Relaxed structures: amorphous SiO2/HfO2 with an oxide layer of 75% Y and 25% Sn

Each slab has the added oxide between SiO2 below and HfO2 above. Learned potentials melted, quenched and relaxed it. DFT then relaxed only its middle, for up to 12 steps.

A slab (Hf24O109Si24Sn2Y6), relaxed in r2SCAN:
165
Lattice="10.5 0 0 0 10.5 0 0 0 29" pbc="T T F"
O 8.869 8.301 5.259
O 10.175 5.834 5.38
O 0.759 0.532 5.516
O 6.502 7.397 5.506
O 6.655 10.052 5.509
O 6.299 2.237 5.645
O 0.396 3.266 5.562
O 8.28 4 5.66
O 0.887 8.255 5.821
Si 10.03 7.358 5.947
Si 7.415 8.677 5.903
Si 9.808 4.388 6.054
O 5.803 4.938 6.058
Si 6.811 3.659 6.252
Si 0.844 1.93 6.367
Si 6.358 0.833 6.49
Si 0.954 9.727 6.502
Si 6.037 6.415 6.701
O 2.39 1.992 6.93
O 4.859 0.7 7.206
O 2.43 9.941 7.17
O 4.779 7.23 7.343
O 7.738 0.859 7.389
O 9.678 7.114 7.51
O 7.6 8.695 7.545
O 10.159 9.803 7.524
Si 3.263 0.778 7.64
O 10.222 1.77 7.566
O 9.866 4.404 7.669
O 6.827 3.411 7.848
O 7.197 6.24 7.86
Si 9.21 0.554 8.036
Si 8.287 7.394 8.278
O 2.878 5.903 8.41
O 4.265 3.652 8.667
Si 3.914 7.117 8.686
Si 5.85 3.24 9.129
O 1.511 3.818 9.103
Si 0.091 4.683 9.114
O 3.095 0.826 9.246
Si 2.972 4.48 9.224
O 2.869 8.292 9.213
O 8.801 0.459 9.584
O 0.436 6.169 9.588
O 6.294 1.8 9.779
O 8.491 7.63 9.84
O 4.914 7.481 10.012
O 6.18 4.363 10.249
O 9.55 4.093 10.258
Si 7.405 0.754 10.453
Y 0.11 8.008 10.612
Si 3.669 8.436 10.63
Si 2.556 0.452 10.758
O 3.337 4.889 10.76
O 6.72 9.86 10.818
O 1.36 9.843 10.881
O 3.807 9.869 11.315
O 2.476 1.789 11.612
Y 7.194 8.037 11.686
O 8.043 1.414 11.772
Si 9.315 4.602 11.774
Si 6.352 4.754 11.789
O 3.025 7.386 11.752
O 7.846 5.432 11.912
Si 3.634 5.843 12.013
O 5.28 5.942 12.175
O 10.495 5.597 12.274
O 9.277 8.377 12.313
O 9.272 3.382 12.808
O 6.1 3.539 12.775
Si 8.73 1.872 13.146
O 2.844 5.256 13.266
Y 2.656 2.522 13.634
Y 2.666 8.859 13.669
O 4.737 8.288 13.843
O 9.829 1.04 13.938
O 2.643 0.427 14.011
Sn 0.91 5.579 14.048
O 0.946 7.573 14.023
O 7.307 8.201 14.034
O 4.804 1.767 14.093
O 7.483 1.889 14.236
Si 6.091 2.728 14.2
Hf 9.362 8.117 14.318
Si 5.924 8.438 14.926
O 1.481 4.005 15.049
O 9.527 6.197 14.979
O 5.924 3.731 15.425
Hf 3.945 0.461 15.559
O 9.166 3.487 15.654
O 5.741 9.921 15.656
O 2.777 9.235 15.88
O 9.4 9.238 15.894
Y 9.281 1.429 16.089
O 3.076 2.174 16.067
O 5.978 7.56 16.282
Hf 9.218 5.055 16.611
O 7.323 1.889 17.242
Hf 2.085 3.471 17.22
O 0.478 2.321 17.357
Sn 5.983 3.457 17.401
O 0.61 5.074 17.414
O 4.092 0.064 17.636
O 4.109 4.289 17.596
O 7.416 4.86 17.556
O 0.491 10.329 17.627
Hf 5.678 8.926 17.809
Hf 2.315 9.193 17.845
Hf 9.488 8.925 17.941
O 7.609 9.793 17.878
O 9.04 6.938 18.083
O 3.814 7.974 18.237
O 0.896 7.879 18.46
O 2.395 2.318 18.988
O 6.238 7.447 19.017
Hf 7.482 0.966 19.11
Hf 0.493 1.216 19.138
O 5.678 2.257 19.063
Y 4.205 6.004 19.07
Hf 0.496 6.049 19.203
Hf 4.024 1.165 19.343
O 9.184 1.976 19.259
Hf 7.53 5.997 19.277
O 2.216 5.15 19.618
O 2.335 10.261 19.646
O 5.936 4.853 19.729
O 9.41 9.972 19.695
O 5.713 10.219 19.668
O 9.345 5.024 19.753
O 0.559 0.881 21.343
O 4.063 0.876 21.343
O 7.567 0.88 21.347
O 0.563 6.131 21.355
O 4.065 6.127 21.352
O 7.57 6.129 21.351
O 4.062 3.6 21.541
O 7.568 3.603 21.546
O 4.068 8.849 21.537
O 0.567 8.851 21.543
O 7.571 8.852 21.541
O 0.566 3.604 21.551
Hf 2.315 4.718 21.839
Hf 5.815 4.717 21.832
Hf 9.317 4.72 21.84
Hf 2.317 9.966 21.823
Hf 5.819 9.967 21.826
Hf 9.318 9.971 21.829
Hf 0.564 2.129 22.933
Hf 4.063 2.129 22.928
Hf 7.565 2.131 22.933
Hf 0.568 7.385 22.938
Hf 4.069 7.383 22.933
Hf 7.57 7.383 22.934
O 2.313 0.835 23.294
O 5.814 0.836 23.299
O 9.315 0.838 23.304
O 2.317 6.09 23.309
O 5.82 6.087 23.304
O 9.316 6.09 23.313
O 2.317 3.277 23.366
O 5.812 3.277 23.356
O 9.314 3.28 23.365
O 2.32 8.532 23.356
O 5.818 8.529 23.355
O 9.318 8.534 23.361

A slab (Hf24O109Si24Sn2Y6), relaxed in r2SCAN:
165
Lattice="10.5 0 0 0 10.5 0 0 0 29" pbc="T T F"
O 4.819 0.511 5.111
O 2.461 5.691 5.274
O 5.513 8.206 5.263
O 2.208 0.648 5.439
O 7.657 6.452 5.416
O 1.726 8.403 5.378
O 7.354 10.024 5.378
O 10.147 10.12 5.351
O 3.628 3.132 5.465
O 5.112 5.533 5.451
O 10.402 6.494 5.644
Si 5.764 9.775 5.706
Si 3.611 1.467 5.787
Si 3.704 4.766 5.877
Si 6.106 6.777 5.854
Si 1.471 6.856 5.912
Si 1.202 9.896 5.857
Si 8.765 9.824 6.195
Si 8.962 6.721 6.386
O 8.879 8.307 6.791
O 5.441 9.821 7.313
O 8.666 0.412 7.385
O 3.866 1.414 7.388
O 8.414 3.063 7.533
O 3.632 4.993 7.498
O 1.766 6.825 7.521
O 6.324 6.992 7.46
O 1.096 9.805 7.462
O 8.94 5.704 7.666
Si 5.03 0.634 8.204
Si 7.987 1.631 8.182
O 6.371 1.542 8.255
Si 3.048 6.274 8.342
Si 8.961 4.293 8.463
O 4.09 7.516 8.541
O 0.04 3.918 8.823
Si 5.627 7.056 8.898
Si 0.903 10.277 9.018
O 1.107 1.416 9.217
O 5.621 5.467 9.385
O 8.388 1.713 9.725
O 9.938 9.905 9.687
O 4.625 0.68 9.758
O 3.665 3.174 9.824
O 8.086 4.526 9.803
O 2.648 5.727 9.794
O 1.855 9.305 9.932
Si 0.613 2.813 9.977
O 6.36 7.949 9.99
Si 6.559 4.545 10.327
Si 4.67 2.122 10.536
O 6.02 3.04 10.509
Si 2.977 4.401 10.637
O 1.567 3.699 10.951
Si 8.659 1.879 11.306
O 10.24 2.247 11.257
Si 9.659 9.695 11.268
Si 1.874 8.918 11.527
O 6.535 5.404 11.743
O 9.187 8.242 11.742
O 8.588 0.3 11.851
O 3.877 4.818 11.917
Y 7.049 7.747 11.936
O 3.397 9.133 11.921
O 4.285 1.696 12.013
O 0.613 10.031 12.076
O 7.922 2.878 12.258
O 1.288 7.631 12.304
Si 5.157 5.355 12.762
O 5.089 6.957 13.006
O 6.21 9.328 13.208
Si 4.341 1.599 13.631
Sn 4.333 8.75 13.593
Hf 0.023 8.039 13.9
O 5.923 1.587 14.048
O 5.602 4.479 13.975
O 3.682 0.145 14.108
Y 0.522 0.987 14.075
O 3.177 2.59 14.14
Y 7.399 3.322 14.288
O 8.814 8.972 14.279
Hf 7.486 0.005 14.395
O 8.952 1.406 14.468
O 1.121 9.416 14.74
O 8.773 4.655 15.266
O 0.068 6.634 15.294
O 3.736 8.341 15.408
O 1.47 1.121 15.995
Si 10.016 5.269 16.05
Sn 2.888 10.032 16.045
O 6.78 0.121 16.152
Y 2.895 3.098 16.176
O 0.72 4.178 16.351
O 4.071 1.023 16.748
O 4.823 3.767 16.696
O 9.7 5.722 17.646
Hf 5.747 0.524 17.805
O 1.976 9.457 17.825
O 4.504 9.259 18.032
Y 0.643 0.831 18.082
O 2.002 2.685 18.222
O 6.983 6.038 18.161
O 4.451 6.125 18.211
O 6.651 2.429 18.281
Hf 5.679 4.402 18.264
O 1.715 5.872 18.323
Y 0.492 7.737 18.253
O 6.946 9.335 18.349
O 9.717 2.394 18.448
O 9.794 9.738 18.488
Hf 0.517 4.185 18.56
Hf 5.677 7.697 18.653
O 4.395 0.818 19.583
Hf 3.189 9.478 19.646
Hf 8.147 2.595 19.682
O 4.269 4.067 19.677
Hf 8.334 5.942 19.688
Hf 3.105 5.99 19.721
Hf 8.334 9.33 19.736
Hf 3.171 2.389 19.833
O 9.494 7.546 19.769
O 9.521 4.354 19.932
O 1.806 0.68 20.12
O 1.821 7.835 20.087
O 4.319 7.786 20.12
O 7.538 0.718 20.188
O 6.982 4.262 20.165
O 7.012 7.649 20.249
O 1.772 4.202 20.253
O 2.97 2.471 21.846
O 2.965 5.97 21.845
O 2.971 9.484 21.847
O 8.223 2.471 21.864
O 8.218 5.975 21.863
O 8.226 9.481 21.864
O 0.438 5.97 22.046
O 5.692 5.975 22.05
O 0.44 2.471 22.05
O 5.697 2.474 22.056
O 0.443 9.473 22.051
O 5.698 9.476 22.055
Hf 1.558 0.723 22.332
Hf 6.812 0.725 22.349
Hf 1.554 4.221 22.329
Hf 6.808 4.224 22.346
Hf 1.552 7.722 22.328
Hf 6.807 7.724 22.347
Hf 4.217 2.473 23.436
Hf 9.474 2.469 23.446
Hf 4.216 5.973 23.434
Hf 9.472 5.969 23.445
Hf 4.22 9.476 23.435
Hf 9.477 9.471 23.447
O 2.926 0.728 23.807
O 8.181 0.724 23.825
O 2.923 4.224 23.803
O 8.176 4.223 23.82
O 2.923 7.725 23.797
O 8.177 7.724 23.82
O 0.124 0.72 23.867
O 5.366 0.723 23.869
O 0.119 4.22 23.864
O 5.363 4.226 23.864
O 0.12 7.718 23.862
O 5.362 7.724 23.865

A slab (Hf24O109Si24Sn2Y6), relaxed in r2SCAN:
165
Lattice="10.5 0 0 0 10.5 0 0 0 29" pbc="T T F"
O 3.666 2.724 5.331
O 3.032 5.545 5.254
O 1.016 7.548 5.289
O 10.329 9.98 5.479
O 8.821 7.913 5.555
O 4.324 0.111 5.715
O 6.169 8.656 5.679
O 1.853 0.997 5.862
O 6.963 6.157 5.919
Si 2.386 6.914 5.936
O 3.54 8.05 5.917
O 9.912 2.078 5.976
Si 3.625 4.202 6.021
Si 10.304 8.427 5.957
Si 3.38 1.358 6.183
Si 7.364 7.682 6.223
Si 0.332 0.782 6.298
Si 4.714 9.126 6.26
O 7.902 3.769 6.407
O 5.187 4.408 6.388
O 10.488 4.592 6.699
Si 9.413 3.357 6.843
Si 6.7 4.818 6.765
O 2.556 3.998 7.244
O 1.871 6.428 7.42
O 10.494 8.426 7.588
Si 1.29 4.928 7.656
O 3.558 1.579 7.79
O 7.48 7.823 7.822
O 0.295 0.471 7.901
O 4.841 9.188 7.862
O 9.469 2.91 8.404
O 6.757 5.049 8.376
Si 10.331 9.633 8.677
O 5.562 0.908 9.016
O 4.723 3.605 9.004
Si 4.396 2.033 9.06
O 0.77 4.77 9.152
O 8.816 9.573 9.247
Si 7.812 8.313 9.281
Si 5.167 9.845 9.282
Si 10.369 3.516 9.657
Si 5.765 4.639 9.691
O 6.457 8.989 9.893
O 0.841 9.573 9.911
O 8.257 7.053 10.19
O 3.436 1.9 10.371
O 1.02 2.654 10.443
O 4.874 5.842 10.377
O 4.14 9.694 10.492
O 9.3 4.038 10.72
O 6.366 3.83 10.991
O 6.467 1.184 11.333
Si 2.447 2.867 11.29
O 2.516 6.907 11.343
Y 2.224 10.345 11.26
O 3.058 4.342 11.573
Si 3.762 5.869 11.627
Si 8.78 6.947 11.741
O 10.394 6.883 11.741
Si 6.386 2.57 12.067
Y 6.443 9.703 12.085
Si 9.125 4.172 12.314
Si 1.322 7.325 12.384
O 8.289 5.568 12.501
O 8.192 8.259 12.451
O 2.294 1.889 12.557
O 8.08 2.832 12.638
O 1.229 8.941 12.653
O 4.441 6.424 13.001
O 10.366 3.95 13.237
O 7.917 0.172 13.339
O 10.238 1.113 13.328
O 5.536 2.482 13.413
Si 8.709 1.545 13.569
O 4.973 9.448 13.551
O 1.641 6.668 13.81
Y 9.716 9.351 13.775
Y 1.157 2.556 14.418
Hf 4.386 7.793 14.586
O 9.565 7.405 14.774
Y 4.763 0.877 14.917
O 8.431 2.025 15.072
O 2.22 4.35 15.312
O 3.291 9.403 15.359
O 2.977 1.895 15.482
Sn 1.268 6.052 15.657
Sn 8.363 6.358 15.84
O 6.051 7.708 15.771
O 9.414 10.228 15.805
O 6.645 0.178 15.984
O 9.917 5.075 15.967
O 3.13 7.006 16.059
Si 8.165 0.8 16.23
O 0.741 2.493 16.747
Hf 2.967 3.274 16.931
O 4.955 2.275 17.059
O 0.821 7.507 17.12
Hf 2.72 8.776 17.15
O 7.723 5.057 17.292
O 8.087 2.197 17.364
O 8.298 7.667 17.36
Hf 6.433 8.973 17.478
Hf 9.979 3.655 17.643
O 4.545 4.712 17.637
O 4.561 9.59 17.62
O 1.141 10.06 17.561
O 1.273 4.852 17.7
O 8.181 10.231 17.748
Hf 9.914 9.006 17.846
Hf 6.275 3.573 17.874
O 2.683 2.218 18.657
O 2.943 7.405 18.766
O 6.184 7.378 18.789
Y 4.577 0.896 19.006
Hf 1.184 0.971 19.089
Hf 4.502 6.102 19.113
Hf 1.2 6.288 19.086
Hf 8.073 6.351 19.124
Hf 8.108 1.124 19.239
O 9.956 2.22 19.152
O 9.881 7.485 19.282
O 6.431 2.304 19.359
O 9.67 4.944 19.358
O 6.484 10.157 19.505
O 6.398 4.949 19.553
O 2.741 10.241 19.628
O 9.885 10.174 19.556
O 2.824 5.071 19.704
O 1.092 0.862 21.231
O 4.599 0.863 21.226
O 8.102 0.858 21.235
O 1.088 6.109 21.231
O 4.598 6.108 21.227
O 8.094 6.108 21.231
O 1.092 3.584 21.42
O 4.595 3.587 21.42
O 8.093 3.58 21.42
O 1.097 8.837 21.423
O 4.6 8.839 21.411
O 8.102 8.834 21.422
Hf 2.843 4.705 21.713
Hf 6.346 4.705 21.714
Hf 9.842 4.703 21.713
Hf 2.849 9.956 21.709
Hf 6.353 9.956 21.709
Hf 9.849 9.957 21.72
Hf 1.095 2.12 22.812
Hf 4.596 2.121 22.809
Hf 8.095 2.12 22.816
Hf 1.093 7.37 22.812
Hf 4.596 7.373 22.804
Hf 8.095 7.368 22.813
O 2.851 0.832 23.177
O 6.347 0.833 23.179
O 9.85 0.831 23.192
O 2.844 3.273 23.24
O 6.344 3.274 23.244
O 9.843 3.272 23.241
O 2.844 6.084 23.177
O 6.347 6.083 23.183
O 9.844 6.079 23.183
O 2.85 8.523 23.234
O 6.344 8.524 23.235
O 9.846 8.521 23.248

A slab (Hf24O109Si24Sn2Y6), relaxed in r2SCAN:
165
Lattice="10.5 0 0 0 10.5 0 0 0 29" pbc="T T F"
O 9.397 2.346 5.11
O 0.727 4.237 5.144
O 8.346 4.826 5.117
Si 9.644 3.925 5.512
O 1.41 1.772 5.58
O 10.32 10.194 5.601
O 6.551 6.678 5.724
O 3.377 3.662 5.787
Si 10.37 1.303 5.896
Si 1.814 3.294 5.99
O 2.364 9.515 6.105
Si 7.235 5.285 6.234
O 4.699 8.564 6.329
O 6.019 4.172 6.379
O 4.219 6.012 6.649
Si 0.819 9.331 6.556
Si 5.361 7.169 6.716
Si 4.443 4.417 6.771
O 0.429 7.787 6.884
O 9.6 4.135 7.099
Si 3.451 9.07 7.233
O 9.992 1.498 7.478
O 1.483 3.366 7.588
O 7.773 5.666 7.743
O 2.749 7.837 8.071
O 0.869 9.965 8.056
Si 0.24 4.218 8.217
Si 1.226 7.245 8.233
O 5.928 7.349 8.244
O 4.053 10.207 8.236
O 4.112 3.984 8.296
O 0.948 5.666 8.329
Si 10.428 0.563 8.731
Si 7.292 6.651 8.923
O 8.279 7.891 9.238
O 9.129 10.398 9.369
O 5.724 1.153 9.572
O 9.873 4.054 9.615
O 0.657 7.866 9.586
Si 4.403 0.234 9.723
O 0.691 1.541 9.715
Si 3.869 4.081 9.909
O 7.571 5.545 10.135
Si 8.575 9.155 10.2
O 3.148 1.005 10.353
O 7.614 2.878 10.438
O 2.417 3.463 10.371
Si 8.489 4.229 10.468
O 3.977 5.624 10.453
Si 1.894 1.939 10.705
O 5.047 3.34 10.69
Si 6.171 2.179 10.776
O 4.653 9.619 10.894
O 7.253 9.653 10.925
O 5.921 7.419 11.024
Si 0.428 7.901 11.149
O 9.601 8.776 11.401
Si 5.968 8.951 11.543
Si 4.854 6.327 11.626
O 0.184 6.399 11.667
O 1.677 8.61 11.866
O 1.238 1.652 12.146
O 8.91 4.457 12.097
O 6.119 1.424 12.174
O 5.788 5.369 12.486
O 3.867 7.229 12.559
Si 9.917 5.576 12.81
Si 2.717 8.238 13.05
O 6.071 9.084 13.188
O 0.597 4.936 13.731
O 8.875 6.376 13.742
O 3.213 9.648 13.663
Sn 1.679 0.737 13.815
Y 5.161 0.719 13.911
O 3.336 1.759 13.945
Hf 7.145 5.094 13.854
O 1.815 7.327 14.109
O 6.293 3.373 14.288
O 3.119 4.924 14.65
Si 1.773 5.726 14.6
O 0.566 9.976 14.745
Sn 6.689 8.329 14.991
O 6.333 6.439 15.052
O 1.056 2.324 15.16
O 8.41 1.667 15.652
Y 3.158 3.046 15.703
O 8.35 4.305 15.721
Y 0.071 8.144 15.72
O 8.457 8.693 15.737
O 5.92 9.866 15.914
O 4.989 1.855 15.955
O 1.105 5.998 16.048
Hf 6.767 2.817 16.104
Hf 9.932 2.914 16.052
Y 8.417 0.015 17.179
O 6.239 4.157 17.547
O 10.391 9.467 17.55
O 10.276 4.183 17.6
Y 4.716 0.385 17.695
O 10.129 1.629 17.697
O 2.798 1.725 17.706
O 3.108 4.34 17.68
Y 8.263 5.566 17.726
O 2.861 9.598 17.73
O 6.783 1.5 17.821
O 6.395 6.838 17.849
O 10.093 6.898 17.795
O 3.103 6.826 17.95
Hf 1.346 5.609 18.125
Hf 1.316 0.276 18.244
Hf 4.764 5.567 18.265
O 8.156 9.25 18.969
O 4.98 9.246 19.181
O 8.264 4.057 19.268
Hf 10.003 8.206 19.34
Hf 3.092 8.29 19.333
Hf 6.6 2.809 19.387
Hf 9.992 2.926 19.389
Hf 3.056 2.972 19.358
Hf 6.596 8.071 19.433
O 1.316 4.115 19.56
O 4.806 4.127 19.647
O 4.761 1.6 19.712
O 1.269 9.38 19.707
O 1.277 1.583 19.833
O 1.26 6.854 19.78
O 8.346 6.854 19.846
O 8.362 1.649 19.901
O 4.787 6.808 19.892
O 3.055 2.745 21.483
O 6.555 2.747 21.484
O 10.049 2.749 21.485
O 3.054 7.997 21.495
O 6.555 7.999 21.496
O 10.047 8 21.497
O 3.056 0.218 21.68
O 6.557 0.219 21.683
O 10.056 0.221 21.683
O 3.057 5.472 21.686
O 6.558 5.472 21.688
O 10.057 5.474 21.691
Hf 1.306 1.334 21.966
Hf 4.808 1.333 21.966
Hf 8.306 1.337 21.969
Hf 1.306 6.586 21.98
Hf 4.808 6.585 21.98
Hf 8.306 6.59 21.983
Hf 3.057 3.996 23.069
Hf 6.558 3.996 23.071
Hf 10.057 3.998 23.072
Hf 3.056 9.252 23.075
Hf 6.556 9.251 23.078
Hf 10.055 9.253 23.079
O 1.305 2.704 23.437
O 4.806 2.703 23.438
O 8.305 2.704 23.444
O 1.31 5.144 23.503
O 4.807 5.143 23.502
O 8.308 5.145 23.504
O 1.304 7.957 23.45
O 4.805 7.956 23.452
O 8.303 7.957 23.458
O 1.307 10.399 23.497
O 4.805 10.399 23.498
O 8.306 10.4 23.5

A slab (Hf24O109Si24Sn2Y6), relaxed in r2SCAN:
165
Lattice="10.5 0 0 0 10.5 0 0 0 29" pbc="T T F"
O 9.19 0.723 5.303
O 6.332 1.3 5.282
O 3.861 0.31 5.445
O 1.359 10.039 5.528
O 3.289 8.157 5.709
O 3.444 5.372 5.861
Si 7.74 1.018 6.056
Si 4.929 1.329 6.136
Si 2.856 9.693 6.091
Si 10.483 0.13 6.174
O 4.402 2.863 6.216
Si 3.821 6.833 6.488
O 5.456 6.79 6.505
Si 3.469 4.04 6.811
O 7.414 4.981 6.775
O 7.447 10.14 6.838
O 1.947 3.514 6.861
O 8.003 7.577 6.871
O 0.426 1.409 7.044
O 7.867 2.301 7.043
O 9.841 3.925 7.009
O 9.927 9.384 7.047
Si 6.879 6.454 7.2
Si 0.567 2.962 7.435
Si 8.284 3.799 7.471
Si 8.409 9.022 7.476
O 5.157 0.792 7.669
O 3.045 9.826 7.721
O 3.082 6.84 7.966
O 3.98 4.497 8.316
O 5.314 8.679 8.489
Si 4.472 10.071 8.495
O 6.716 6.516 8.819
O 0.556 2.949 9.053
O 8.104 3.951 9.062
O 8.279 9.181 9.068
Si 3.348 5.773 9.159
O 9.411 0.9 9.517
Si 5.701 7.494 9.63
O 4.438 0.174 10.01
O 2.042 5.358 10.038
O 4.426 6.544 10.074
Si 10.335 2.041 10.156
Si 9.151 9.931 10.164
Si 8.668 4.357 10.513
O 0.041 9.167 10.499
O 9.867 5.458 10.636
O 6.342 8.012 10.97
O 0.882 1.322 11.097
O 9.407 2.991 11.144
Si 0.93 5.588 11.232
O 5.779 2.309 11.253
Si 4.83 0.959 11.402
O 7.342 4.606 11.384
O 8.318 10.118 11.551
O 1.172 7.139 11.69
O 3.359 1.565 11.882
Si 0.735 8.669 11.9
Si 6.238 3.637 12.125
Si 1.916 0.923 12.259
O 1.893 9.782 12.308
O 1.095 4.509 12.444
O 5.323 10.438 12.517
O 5.007 4.476 12.71
Y 6.041 8.491 12.959
O 10.044 8.807 12.999
Si 8.903 9.962 13.058
O 7.252 3.085 13.382
O 1.503 1.835 13.529
O 9.361 0.885 13.647
Y 10.08 2.978 13.555
Y 3.119 3.569 13.595
O 4.854 2.295 14.115
O 7.82 9.334 14.089
O 4.341 7.878 14.155
O 1.6 7.756 14.389
Si 6.32 2.692 14.67
O 6.881 6.925 14.708
O 2.914 5.251 14.909
Si 3.006 8.295 14.931
O 9.918 6.017 15.184
Sn 8.623 7.511 15.329
O 6.689 1.306 15.439
Y 5.007 6.003 15.575
O 2.96 9.762 15.605
O 9.768 2.818 15.678
O 6.255 3.906 15.744
Sn 1.343 6.234 15.708
Y 8.733 0.754 15.818
Y 4.283 0.991 15.752
O 2.959 2.689 15.875
O 9.695 9.057 15.945
O 3.141 7.373 16.353
O 1.212 4.838 17.248
O 4.618 4.715 17.54
O 5.356 7.19 17.495
O 8.195 7.476 17.523
O 4.776 2.111 17.642
O 8.164 2.17 17.615
O 8.145 4.712 17.613
O 0.947 7.438 17.552
O 4.727 9.866 17.599
Hf 2.885 3.438 17.7
Hf 9.865 3.492 17.68
O 1.099 10.014 17.689
O 8.063 10.036 17.663
O 1.091 2.324 17.79
Hf 2.788 8.93 17.79
Hf 6.429 3.589 17.869
Hf 9.907 8.861 18
Hf 6.452 8.797 18.114
Hf 1.175 6.127 19.137
Hf 4.66 6.117 19.107
Hf 8.207 6.096 19.129
Hf 4.666 0.88 19.235
Hf 1.136 0.957 19.209
Hf 8.13 0.961 19.244
O 10.004 5.023 19.222
O 2.857 5.05 19.269
O 2.918 10.32 19.341
O 6.396 5.036 19.362
O 2.993 7.611 19.403
O 9.866 10.324 19.439
O 6.386 10.274 19.54
O 2.975 2.329 19.561
O 6.439 2.346 19.603
O 9.823 2.358 19.59
O 9.868 7.554 19.619
O 6.514 7.579 19.682
O 1.175 1.203 21.279
O 4.671 1.204 21.281
O 8.174 1.203 21.28
O 1.175 6.454 21.284
O 4.672 6.453 21.284
O 8.171 6.455 21.284
O 1.172 3.725 21.472
O 4.673 3.726 21.477
O 8.173 3.726 21.475
O 1.172 8.975 21.475
O 4.676 8.978 21.473
O 8.172 8.975 21.478
Hf 2.922 2.607 21.765
Hf 6.422 2.608 21.765
Hf 9.923 2.607 21.764
Hf 2.924 7.858 21.768
Hf 6.421 7.856 21.77
Hf 9.923 7.857 21.769
Hf 1.173 5.191 22.863
Hf 4.672 5.191 22.866
Hf 8.173 5.191 22.863
Hf 1.173 10.442 22.861
Hf 4.674 10.442 22.862
Hf 8.173 10.441 22.863
O 2.921 1.231 23.237
O 6.424 1.226 23.232
O 9.922 1.227 23.233
O 2.922 6.482 23.24
O 6.42 6.477 23.24
O 9.923 6.478 23.238
O 2.92 4.04 23.291
O 6.424 4.036 23.294
O 9.923 4.038 23.292
O 2.924 9.292 23.29
O 6.422 9.285 23.299
O 9.924 9.288 23.295

A slab (Hf24O109Si24Sn2Y6), relaxed in r2SCAN:
165
Lattice="10.5 0 0 0 10.5 0 0 0 29" pbc="T T F"
O 3.067 4.83 5.084
O 5.625 4.54 5.204
O 4.667 7.1 5.152
O 2.52 8.545 5.279
O 5.421 1.825 5.465
O 1.335 2.779 5.494
O 0.708 10.421 5.536
Si 4.436 5.567 5.598
O 0.04 7.7 5.614
O 4.965 9.688 5.597
O 9.241 5.176 5.724
Si 4.02 8.399 5.888
O 3.071 0.876 5.985
O 7.597 3.036 5.963
Si 1.106 8.886 5.996
Si 1.522 1.25 6.099
Si 5.995 3.208 6.069
Si 2.011 4.146 6.126
Si 4.64 0.647 6.23
Si 10.241 6.297 6.392
O 1.077 5.396 6.58
Si 8.636 4.002 6.694
O 4.352 5.691 7.219
O 9.753 3.099 7.435
O 2.792 3.655 7.479
O 3.855 8.33 7.518
O 1.115 1.322 7.644
O 5.402 3.393 7.593
O 1.316 8.785 7.623
O 5.012 0.699 7.814
O 7.817 4.798 7.85
O 9.558 6.74 7.811
Si 4.153 4.334 8.078
Si 10.461 2.067 8.453
Si 2.661 8.774 8.54
O 9.308 0.997 8.806
Si 8.626 5.834 8.78
Si 4.535 0.379 9.325
O 3.069 10.139 9.286
O 7.447 6.766 9.417
O 2.421 7.462 9.52
O 3.779 4.885 9.55
O 0.64 2.641 9.79
O 4.828 7.177 10.009
O 4.425 1.777 10.133
O 9.46 5.263 10.081
O 5.541 9.86 10.07
Si 8.641 0.716 10.21
Si 3.432 6.371 10.211
Si 6.313 6.924 10.54
O 8.389 9.65 10.492
O 7.153 1.202 10.581
Si 6.825 9.836 11.078
O 9.456 1.545 11.401
Si 0.417 2.357 11.364
O 6.656 8.187 11.518
O 6.173 5.701 11.553
Si 4.302 2.213 11.69
O 3.091 3.278 11.747
Si 9.416 4.827 11.654
O 2.908 6.114 11.733
O 0.23 3.865 12
O 8.094 4.009 11.989
O 1.297 1.387 12.206
O 5.63 2.903 12.375
O 3.996 0.909 12.611
Y 7.544 1.882 12.717
O 6.74 10.322 12.655
O 9.564 6.039 12.762
Sn 2.647 4.643 13.055
Hf 6.383 4.757 13.216
Y 5.829 8.433 13.652
Sn 2.429 1.122 13.801
O 4.418 4.747 14.043
O 1.472 9.944 14.07
O 1.258 5.569 14.233
Si 10.323 6.347 14.16
O 7.55 3.419 14.352
O 6.409 6.421 14.351
O 10.413 7.901 14.443
O 2.241 3.075 14.508
O 4.115 7.826 14.844
Si 0.565 9.234 15.184
O 3.553 0.848 15.441
O 6.533 9.33 15.425
O 9.566 5.678 15.52
O 9.707 10.12 15.496
Hf 4.725 6.091 15.776
Y 4.374 2.885 15.93
Hf 7.735 3.53 16.325
Y 1.16 4.303 16.255
O 6.463 1.969 16.369
O 6.006 4.6 16.358
Y 3.601 9.331 16.371
Hf 8.116 9.474 16.43
O 3.26 4.843 16.47
O 1.473 8.867 16.458
O 9.839 2.976 16.566
Si 9.29 6.239 17.095
O 8.671 7.704 17.051
O 4.507 7.239 17.47
O 8.224 5.191 17.754
O 0.238 5.945 17.784
O 4.75 0.034 17.918
O 4.392 2.622 18.093
O 7.634 10.454 18.09
O 0.583 0.52 18.208
O 7.992 2.682 18.317
Hf 6.154 1.655 18.391
Hf 10.08 2.206 18.436
O 1.222 3.523 18.488
Hf 4.296 7.166 19.397
O 2.75 8.705 19.373
O 9.717 8.707 19.636
Hf 0.931 9.797 19.646
Hf 7.843 4.401 19.707
Hf 0.577 5.065 19.671
Y 4.186 3.95 19.751
Hf 4.212 10.169 19.752
O 6.183 3.252 19.861
O 5.537 8.579 19.861
Hf 8.082 9.693 19.87
O 9.664 3.532 19.956
O 5.66 5.803 20.035
O 2.569 5.803 20.079
O 5.999 0.656 20.23
O 9.35 0.726 20.196
O 9.335 5.952 20.241
O 2.464 0.679 20.264
O 0.696 4.733 21.856
O 4.194 4.731 21.858
O 7.693 4.732 21.856
O 0.695 9.983 21.854
O 4.194 9.981 21.855
O 7.695 9.982 21.853
O 0.697 2.01 22.049
O 4.196 2.009 22.05
O 7.695 2.008 22.048
O 0.696 7.259 22.05
O 7.696 7.258 22.049
O 4.195 7.257 22.052
Hf 2.445 0.896 22.339
Hf 5.945 0.896 22.338
Hf 9.446 0.896 22.337
Hf 2.445 6.145 22.341
Hf 5.945 6.145 22.341
Hf 9.446 6.145 22.34
Hf 0.696 3.481 23.439
Hf 4.196 3.48 23.44
Hf 7.696 3.481 23.439
Hf 0.696 8.732 23.439
Hf 4.197 8.731 23.44
Hf 7.696 8.731 23.436
O 2.443 4.776 23.816
O 5.945 4.777 23.815
O 9.445 4.774 23.812
O 2.443 10.026 23.813
O 5.946 10.027 23.812
O 9.444 10.025 23.81
O 2.446 2.334 23.863
O 5.946 2.335 23.863
O 9.445 2.334 23.862
O 2.446 7.584 23.865
O 5.947 7.586 23.863
O 9.446 7.584 23.864
